Relaxed crystal structures

Cs2TeCl4F2 (I4/mmm), relaxed in r2SCAN+rVV10:
{"group": "I4/mmm", "cell": {"a": 7.179, "c": 10.095}, "sites": [["Cs", "4d", 0, 0.5, 0.25], ["Te", "2a", 0, 0, 0], ["Cl", "8h", 0.2529, 0.2529, 0], ["F", "4e", 0, 0, 0.2031]]}

Cs2TeI4Br2 (I4/mmm), relaxed in r2SCAN+rVV10:
{"group": "I4/mmm", "cell": {"a": 8.169, "c": 11.219}, "sites": [["Cs", "4d", 0, 0.5, 0.25], ["Te", "2a", 0, 0, 0], ["I", "8h", 0.2547, 0.2547, 0], ["Br", "4e", 0, 0, 0.2426]]}

Cs2TeI5Br (I4mm), relaxed in r2SCAN+rVV10:
{"group": "I4mm", "cell": {"a": 8.217, "c": 11.473}, "sites": [["Cs", "4b", 0, 0.5, 0.25], ["Te", "2a", 0, 0, 0.0022], ["I", "8c", 0.2533, 0.2533, 0.0001], ["I", "2a", 0, 0, 0.748], ["Br", "2a", 0, 0, 0.2417]]}

Cs2TeAt4I2 (I4/mmm), relaxed in r2SCAN+rVV10:
{"group": "I4/mmm", "cell": {"a": 8.383, "c": 11.863}, "sites": [["Cs", "4d", 0, 0.5, 0.25], ["Te", "2a", 0, 0, 0], ["At", "8h", 0.2567, 0.2567, 0], ["I", "4e", 0, 0, 0.249]]}

Cs2TeI6 (P-3m1), relaxed in r2SCAN+rVV10:
{"group": "P-3m1", "cell": {"a": 8.212, "c": 6.872}, "sites": [["Cs", "2d", "1/3", "2/3", 0.7638], ["Te", "1a", 0, 0, 0], ["I", "6i", 0.1712, 0.8288, 0.2413]]}

Cs2TeAt6 (Fm-3m), relaxed in r2SCAN+rVV10:
{"group": "Fm-3m", "cell": {"a": 11.951}, "sites": [["Cs", "8c", 0.25, 0.25, 0.25], ["Te", "4a", 0, 0, 0], ["At", "24e", 0.255, 0, 0]]}

Cs2TeAt6 (Fm-3m), relaxed in r2SCAN:
{"group": "Fm-3m", "cell": {"a": 12.166}, "sites": [["Cs", "8c", 0.25, 0.25, 0.25], ["Te", "4a", 0, 0, 0], ["At", "24e", 0.2518, 0, 0]]}

Fr2TeAt6 (Fm-3m), relaxed in r2SCAN+rVV10:
{"group": "Fm-3m", "cell": {"a": 12.003}, "sites": [["Fr", "8c", 0.25, 0.25, 0.25], ["Te", "4a", 0, 0, 0], ["At", "24e", 0.2543, 0, 0]]}

Fr2TeAt6 (P63mc), relaxed in r2SCAN+rVV10:
{"group": "P6_3mc", "cell": {"a": 8.471, "c": 13.924}, "sites": [["Fr", "2b", "1/3", "2/3", 0.875], ["Fr", "2a", 0, 0, 0.6328], ["Te", "2b", "1/3", "2/3", 0.2519], ["At", "6c", 0.16, 0.84, 0.3759], ["At", "6c", 0.5011, 0.4989, 0.1243]]}

Fr2TeAt6 (P-3m1), relaxed in r2SCAN+rVV10:
{"group": "P-3m1", "cell": {"a": 8.43, "c": 7.093}, "sites": [["Fr", "2d", "1/3", "2/3", 0.7611], ["Te", "1a", 0, 0, 0], ["At", "6i", 0.1732, 0.8268, 0.2419]]}
